Relaxed point defects in PtSnGa (F-43m)

Each is one defect in a periodic cell, named by the atoms that it adds and removes. Nearby atoms may have rearranged, and its site needn't be the most stable one. Unless it was free, the lattice is the bulk crystal's, which may come from another functional.

One interstitial H atom (Ga16HPt16Sn16), relaxed in r2SCAN with the lattice free:
49
Lattice="-6.2221 6.2221 6.2113 -6.2263 -6.2314 6.2164 6.2314 6.2264 6.2164" pbc="T T T"
Sn 1.527 1.565 1.592
Ga -1.562 4.654 4.646
Ga -1.563 -1.567 4.658
Sn -4.665 -1.547 4.657
Sn -1.566 1.544 4.656
Ga 1.544 1.547 4.692
Sn 1.548 4.657 4.656
Ga 4.658 4.655 4.658
Pt -0.008 -0.007 6.218
Pt -3.141 3.09 6.193
Pt 3.098 3.099 6.218
Ga -1.588 1.554 7.746
Sn -1.625 4.717 7.696
Ga 1.537 4.68 7.746
Ga -4.681 -1.576 7.758
Sn -1.563 -1.556 7.763
Sn -4.682 1.538 7.757
Sn 1.538 1.554 7.784
Ga -4.685 4.653 7.764
Sn 4.647 4.654 7.763
Ga -1.562 7.776 7.764
Pt -0.109 3.2 9.239
Pt -6.251 -3.115 9.324
Pt -3.128 -0.024 9.309
Pt -6.226 3.113 9.298
Pt -3.138 6.23 9.322
Pt 3.116 6.219 9.309
H 0.727 2.365 10.396
Sn -7.736 1.558 10.848
Sn 1.533 10.827 10.848
Ga -4.655 1.543 10.867
Sn -1.588 1.525 10.873
Sn -4.678 4.657 10.87
Ga -1.593 4.684 10.865
Ga 1.549 7.746 10.867
Sn -1.566 7.769 10.87
Ga -10.612 1.245 11.149
Pt -6.225 0.001 12.41
Pt -9.32 3.096 12.437
Pt -3.115 3.102 12.424
Pt -0.011 6.207 12.424
Pt -0.005 12.411 12.437
Sn -4.673 1.542 13.974
Ga -1.559 1.541 13.975
Ga -4.674 4.659 13.974
Sn -1.564 4.655 13.968
Ga -1.567 7.765 13.974
Pt -6.248 3.086 15.514
Pt -3.105 6.197 15.535
